Relaxed surfaces of TeS2Zn3 (Cmc21)

Miller indices refer to the conventional cell with roughly a = 11.9 Å, b = 6.9 Å, c = 6.5 Å. A slab's termination, or an adsorbate's site, needn't be the most stable one. Unless it was free, the lattice is the bulk crystal's, which may come from another functional.

A (100) slab (8 S, 4 Te and 12 Zn atoms), relaxed in r2SCAN+rVV10:
24
Lattice="6.4958 0 0 0 6.8304 0 0 0 24.5005" pbc="T T F"
S 6.487 2.207 7.155
S 3.239 4.623 7.155
Zn 4.374 2.752 7.62
Zn 1.126 4.078 7.62
Zn 0.562 1.363 9.229
Zn 3.81 5.468 9.229
Te 3.174 1.183 9.284
Te 6.422 5.647 9.284
S 6.433 2.304 11.298
S 3.186 4.527 11.298
Zn 4.084 2.364 11.448
Zn 0.836 4.466 11.448
Zn 0.836 1.051 13.053
Zn 4.084 5.779 13.053
S 3.186 1.112 13.203
S 6.433 5.719 13.203
Te 6.422 2.232 15.216
Te 3.174 4.599 15.216
Zn 3.81 2.052 15.271
Zn 0.562 4.778 15.271
Zn 1.126 0.663 16.881
Zn 4.374 6.168 16.881
S 3.239 1.208 17.346
S 6.487 5.622 17.346

A (001) slab (8 S, 4 Te and 12 Zn atoms), relaxed in r2SCAN+rVV10 with the first 6 atoms held:
24
Lattice="6.8304 0 0 -3.4152 5.9402 0 0 0 27.2517" pbc="T T F"
Te 1.185 0 12.708
S 4.517 2.039 12.721
S 1.101 3.901 12.721
Zn 5.47 0 13.352
Zn 2.362 2.15 13.626
Zn -1.053 3.79 13.626
Zn 3.492 3.802 8.538
Te 5.598 0.006 9.049
S -1.176 3.874 9.353
S 2.335 2.041 9.455
Zn -2.146 5.91 10.156
Zn 1.101 3.855 10.408
Zn 4.485 2.148 10.487
S 2.311 2.015 15.907
S -1.108 3.926 15.932
Te 2.272 5.937 15.905
Zn 1.371 0.018 16.792
Zn 4.455 2.141 16.868
Zn 1.076 3.776 16.869
S 4.422 1.99 19.144
S 1.165 3.846 19.146
Zn 2.087 5.925 19.224
Zn -1.085 3.805 19.329
Te 1.241 0.176 19.383

A (100) slab (12 S, 6 Te and 18 Zn atoms), relaxed in r2SCAN+rVV10 with the first 12 atoms held:
36
Lattice="6.4958 0 0 0 6.8304 0 0 0 30.0419" pbc="T T F"
Zn 3.871 2.055 13.07
Te 6.474 2.23 13.07
Te 3.226 4.6 13.07
Zn 0.623 4.775 13.07
S 3.24 1.101 15.109
S 6.488 5.729 15.109
Zn 0.896 1.053 15.22
Zn 4.144 5.778 15.22
Zn 4.144 2.362 16.86
Zn 0.896 4.468 16.86
S 6.488 2.314 16.972
S 3.24 4.517 16.972
Te 3.328 1.38 6.85
Te 0.08 5.45 6.85
Zn 0.936 0.911 7.604
Zn 4.184 5.919 7.604
S 0.01 2.281 9.192
Zn 4.125 2.342 9.15
Zn 0.877 4.489 9.15
S 3.258 4.55 9.192
Zn 0.913 1.037 10.96
S 3.261 1.127 10.997
S 0.013 5.704 10.997
Zn 4.161 5.793 10.96
Te 3.229 1.19 19.009
Zn 0.616 1.369 19.014
Zn 3.864 5.462 19.014
Te 6.477 5.64 19.009
S 6.49 2.323 21.082
S 3.242 4.507 21.082
Zn 4.122 2.33 21.222
Zn 0.874 4.501 21.222
Zn 1.103 0.762 22.38
Zn 4.351 6.069 22.38
S 3.25 1.114 22.979
S 0.003 5.716 22.979

A (110) slab (12 S, 6 Te and 18 Zn atoms), relaxed in r2SCAN+rVV10 with the first 16 atoms held:
36
Lattice="6.4958 0 0 0 6.852 0 0 0 30.0721" pbc="T T F"
S 6.488 2.964 11.086
Zn 4.144 3.085 11.099
Zn 0.896 3.854 13.052
S 3.24 3.974 13.065
Te 6.474 6.304 13.103
Zn 3.871 6.217 13.254
Zn 4.144 2.804 14.877
S 6.488 2.876 14.975
S 3.24 0.657 15.097
Zn 0.896 0.73 15.195
Zn 0.623 4.169 16.818
Te 3.226 4.081 16.969
S 6.488 6.411 17.007
Zn 4.144 6.532 17.021
Zn 0.896 0.449 18.973
S 3.24 0.57 18.986
Te 0.041 3.008 6.914
S 3.271 0.506 7.093
Zn 1.112 0.81 7.647
Zn 4.168 2.479 7.722
Zn 4.123 6.22 8.903
S 6.483 6.275 9.084
S 3.248 4.048 9.151
Zn 0.86 4.07 9.171
Zn 0.619 0.719 10.931
Te 3.229 0.623 11.052
Te 6.477 2.911 19.02
Zn 3.867 2.815 19.141
S 0 6.338 20.921
Zn 4.108 6.315 20.901
S 3.235 4.111 20.988
Zn 0.876 4.166 21.169
Zn 0.92 1.054 22.35
Zn 4.36 2.723 22.425
S 0.023 3.028 22.979
Te 3.289 0.525 23.158
